Relaxed crystal structures

BaY2H6 (I4/mmm), relaxed in r2SCAN:
{"group": "I4/mmm", "cell": {"a": 3.79, "c": 17.467}, "sites": [["Ba", "2a", 0, 0, 0], ["Y", "4e", 0, 0, 0.3256], ["H", "8g", 0, 0.5, 0.1057], ["H", "4d", 0, 0.5, 0.25]]}

Ba2Y5H12 (I4/mmm), relaxed in r2SCAN:
{"group": "I4/mmm", "cell": {"a": 3.753, "c": 40.949}, "sites": [["Y", "2a", 0, 0, 0], ["Y", "4e", 0, 0, 0.4375], ["Y", "4e", 0, 0, 0.1255], ["Ba", "4e", 0, 0, 0.3021], ["H", "8g", 0, 0.5, 0.0312], ["H", "8g", 0, 0.5, 0.094], ["H", "8g", 0, 0.5, 0.1559]]}

BaY3H6 (P-3m1), relaxed in r2SCAN:
{"group": "P-3m1", "cell": {"a": 3.723, "c": 25.577}, "sites": [["Y", "2d", "1/3", "2/3", 0.0586], ["Y", "2c", 0, 0, 0.1749], ["Y", "2d", "2/3", "1/3", 0.2923], ["Ba", "2d", "1/3", "2/3", 0.4231], ["H", "2d", "2/3", "1/3", 0.0295], ["H", "2c", 0, 0, 0.0869], ["H", "2d", "1/3", "2/3", 0.1469], ["H", "2d", "2/3", "1/3", 0.2052], ["H", "2c", 0, 0, 0.2625], ["H", "2d", "1/3", "2/3", 0.3186]]}

Ba2Gd5H12 (I4/mmm), relaxed in r2SCAN:
{"group": "I4/mmm", "cell": {"a": 3.813, "c": 41.197}, "sites": [["Gd", "2a", 0, 0, 0], ["Gd", "4e", 0, 0, 0.4371], ["Gd", "4e", 0, 0, 0.1267], ["Ba", "4e", 0, 0, 0.3011], ["H", "8g", 0, 0.5, 0.0316], ["H", "8g", 0, 0.5, 0.0947], ["H", "8g", 0, 0.5, 0.1572]]}

BaY3H6 (P4mm), relaxed in r2SCAN:
{"group": "P4mm", "cell": {"a": 3.727, "c": 23.267}, "sites": [["Ba", "1a", 0, 0, 0], ["Ba", "1b", 0.5, 0.5, 0.8238], ["Y", "1b", 0.5, 0.5, 0.1287], ["Y", "1a", 0, 0, 0.2404], ["Y", "1b", 0.5, 0.5, 0.3501], ["Y", "1a", 0, 0, 0.4611], ["Y", "1b", 0.5, 0.5, 0.5712], ["Y", "1a", 0, 0, 0.6784], ["H", "2c", 0.5, 0, 0.0752], ["H", "2c", 0.5, 0, 0.1842], ["H", "2c", 0.5, 0, 0.2954], ["H", "2c", 0.5, 0, 0.4059], ["H", "2c", 0.5, 0, 0.5159], ["H", "2c", 0.5, 0, 0.6269]]}

BaY3H5 (P4/nmm), relaxed in r2SCAN:
{"group": "P4/nmm", "origin": 2, "cell": {"a": 3.704, "c": 23.385}, "sites": [["Y", "2c", 0.25, 0.25, 0.0553], ["Y", "2c", 0.25, 0.25, 0.8342], ["Y", "2c", 0.25, 0.25, 0.2733], ["Ba", "2c", 0.25, 0.25, 0.5831], ["H", "2a", 0.75, 0.25, 0], ["H", "4f", 0.75, 0.25, 0.1105], ["H", "4f", 0.75, 0.25, 0.2214]]}
